Relaxed structures from a DFT study of CO2 adsorbed on Ru(0001), with a quarter layer of O in hcp hollows (2×2)

They can include metastable forms and reference structures, such as a clean host or a free molecule. Learned potentials proposed many of the starting structures, and made any amorphous part.

A slab (CO6Ru64), relaxed in r2SCAN+rVV10 with the first 32 atoms held:
71
Lattice="10.788 0 0 -5.394 9.3427 0 0 0 24" pbc="T T F"
Ru 0 1.557 5
Ru 2.697 1.557 5
Ru 5.394 1.557 5
Ru 8.091 1.557 5
Ru -1.349 3.893 5
Ru 1.349 3.893 5
Ru 4.045 3.893 5
Ru 6.743 3.893 5
Ru -2.697 6.229 5
Ru 0 6.229 5
Ru 2.697 6.229 5
Ru 5.394 6.229 5
Ru -4.045 8.564 5
Ru -1.349 8.564 5
Ru 1.349 8.564 5
Ru 4.045 8.564 5
Ru 1.349 0.779 7.126
Ru 4.045 0.779 7.126
Ru 6.743 0.779 7.126
Ru 9.44 0.779 7.126
Ru 0 3.114 7.126
Ru 2.697 3.114 7.126
Ru 5.394 3.114 7.126
Ru 8.091 3.114 7.126
Ru -1.349 5.45 7.126
Ru 1.349 5.45 7.126
Ru 4.045 5.45 7.126
Ru 6.743 5.45 7.126
Ru -2.697 7.786 7.126
Ru 0 7.786 7.126
Ru 2.697 7.786 7.126
Ru 5.394 7.786 7.126
Ru 0.007 1.554 9.214
Ru 5.401 1.554 9.214
Ru -2.689 6.224 9.214
Ru 2.704 6.224 9.215
Ru 2.703 1.528 9.271
Ru 8.096 1.527 9.273
Ru -1.32 3.904 9.274
Ru 1.322 3.908 9.27
Ru 4.074 3.904 9.273
Ru 6.717 3.908 9.27
Ru 0.005 6.198 9.273
Ru 5.399 6.2 9.274
Ru -4.018 8.574 9.274
Ru -1.374 8.58 9.267
Ru 1.377 8.575 9.273
Ru 4.021 8.579 9.272
Ru 2.695 3.115 11.266
Ru 8.091 3.116 11.267
Ru -0.002 7.785 11.266
Ru 5.393 7.786 11.291
Ru 1.439 0.74 11.354
Ru 3.971 0.736 11.362
Ru 6.827 0.731 11.363
Ru 9.36 0.742 11.356
Ru -0.001 3.199 11.367
Ru 5.395 3.202 11.362
Ru -1.266 5.402 11.368
Ru 1.271 5.406 11.365
Ru 4.127 5.393 11.358
Ru 6.671 5.399 11.355
Ru -2.685 7.873 11.352
Ru 2.688 7.874 11.356
O 0.01 1.538 12.502
O 5.401 1.553 12.493
O -2.702 6.235 12.501
O 2.71 6.228 12.488
O 5.382 7.781 13.69
C -4.538 8.277 14.302
O -3.704 8.754 14.938

A slab (CO6Ru64), relaxed in rev-vdW-DF2 with the first 32 atoms held:
71
Lattice="10.8452 0 0 -5.4226 9.3922 0 0 0 24.1272" pbc="T T F"
Ru 0 1.565 5.027
Ru 2.711 1.565 5.027
Ru 5.423 1.565 5.027
Ru 8.134 1.565 5.027
Ru -1.356 3.914 5.027
Ru 1.356 3.914 5.027
Ru 4.066 3.914 5.027
Ru 6.779 3.914 5.027
Ru -2.711 6.262 5.027
Ru 0 6.262 5.027
Ru 2.711 6.262 5.027
Ru 5.423 6.262 5.027
Ru -4.066 8.609 5.027
Ru -1.356 8.609 5.027
Ru 1.356 8.609 5.027
Ru 4.066 8.609 5.027
Ru 1.356 0.783 7.164
Ru 4.066 0.783 7.164
Ru 6.779 0.783 7.164
Ru 9.49 0.783 7.164
Ru 0 3.131 7.164
Ru 2.711 3.131 7.164
Ru 5.423 3.131 7.164
Ru 8.134 3.131 7.164
Ru -1.356 5.479 7.164
Ru 1.356 5.479 7.164
Ru 4.066 5.479 7.164
Ru 6.779 5.479 7.164
Ru -2.711 7.827 7.164
Ru 0 7.827 7.164
Ru 2.711 7.827 7.164
Ru 5.423 7.827 7.164
Ru 2.716 1.539 9.323
Ru 8.139 1.537 9.32
Ru 0.006 1.561 9.265
Ru 5.43 1.561 9.266
Ru -1.33 3.925 9.318
Ru 1.332 3.927 9.319
Ru 4.092 3.923 9.322
Ru 6.753 3.927 9.316
Ru 0.003 6.234 9.317
Ru 5.427 6.234 9.319
Ru -2.705 6.258 9.265
Ru 2.718 6.259 9.265
Ru -4.041 8.62 9.32
Ru -1.38 8.625 9.316
Ru 1.383 8.62 9.32
Ru 4.043 8.624 9.317
Ru 8.134 3.131 11.328
Ru 0 7.828 11.328
Ru 5.421 7.828 11.328
Ru 1.434 0.728 11.417
Ru 3.997 0.732 11.416
Ru 6.863 0.734 11.425
Ru 9.417 0.742 11.426
Ru 2.71 3.132 11.354
Ru -0.011 3.216 11.412
Ru 5.432 3.218 11.415
Ru -1.274 5.432 11.422
Ru 1.277 5.447 11.412
Ru 4.155 5.439 11.417
Ru 6.704 5.438 11.421
Ru -2.713 7.912 11.422
Ru 2.711 7.91 11.426
O 0.017 1.571 12.566
O 5.423 1.566 12.554
O 2.716 6.244 12.567
O -2.705 6.258 12.56
O 2.726 3.136 13.804
C 1.891 3.65 14.461
O 1.085 4.147 15.134

A slab (CO6Ru64), relaxed in vdW-DF2 with the first 32 atoms held:
71
Lattice="11.1785 0 0 -5.5893 9.6809 0 0 0 24.8688" pbc="T T F"
Ru 0 1.613 5.181
Ru 2.795 1.613 5.181
Ru 5.589 1.613 5.181
Ru 8.384 1.613 5.181
Ru -1.398 4.034 5.181
Ru 1.398 4.034 5.181
Ru 4.191 4.034 5.181
Ru 6.987 4.034 5.181
Ru -2.795 6.455 5.181
Ru 0 6.455 5.181
Ru 2.795 6.455 5.181
Ru 5.589 6.455 5.181
Ru -4.191 8.874 5.181
Ru -1.398 8.874 5.181
Ru 1.398 8.874 5.181
Ru 4.191 8.874 5.181
Ru 1.398 0.807 7.384
Ru 4.191 0.807 7.384
Ru 6.987 0.807 7.384
Ru 9.782 0.807 7.384
Ru 0 3.227 7.384
Ru 2.795 3.227 7.384
Ru 5.589 3.227 7.384
Ru 8.384 3.227 7.384
Ru -1.398 5.647 7.384
Ru 1.398 5.647 7.384
Ru 4.191 5.647 7.384
Ru 6.987 5.647 7.384
Ru -2.795 8.068 7.384
Ru 0 8.068 7.384
Ru 2.795 8.068 7.384
Ru 5.589 8.068 7.384
Ru 0.006 1.61 9.542
Ru 5.595 1.61 9.543
Ru -2.789 6.451 9.542
Ru 2.801 6.452 9.542
Ru 2.799 1.582 9.613
Ru 8.389 1.579 9.61
Ru -1.367 4.048 9.608
Ru 4.222 4.046 9.612
Ru 1.369 4.05 9.608
Ru 6.956 4.051 9.605
Ru 0.003 6.421 9.607
Ru 5.593 6.42 9.609
Ru -4.161 8.889 9.61
Ru -1.427 8.893 9.605
Ru 1.43 8.887 9.61
Ru 4.162 8.891 9.606
Ru 2.793 3.229 11.687
Ru 8.383 3.227 11.668
Ru 0 8.068 11.668
Ru 5.587 8.069 11.668
Ru 1.491 0.745 11.776
Ru 4.106 0.75 11.773
Ru 7.086 0.75 11.781
Ru 9.694 0.757 11.782
Ru -0.01 3.329 11.77
Ru 5.597 3.33 11.773
Ru -1.302 5.592 11.779
Ru 1.304 5.605 11.768
Ru 4.294 5.597 11.774
Ru 6.899 5.598 11.777
Ru -2.796 8.168 11.778
Ru 2.794 8.167 11.783
O 0.015 1.619 12.908
O 5.592 1.613 12.896
O 2.799 6.435 12.909
O -2.788 6.45 12.903
O 2.802 3.261 14.397
C 1.999 3.815 15.058
O 1.206 4.359 15.719
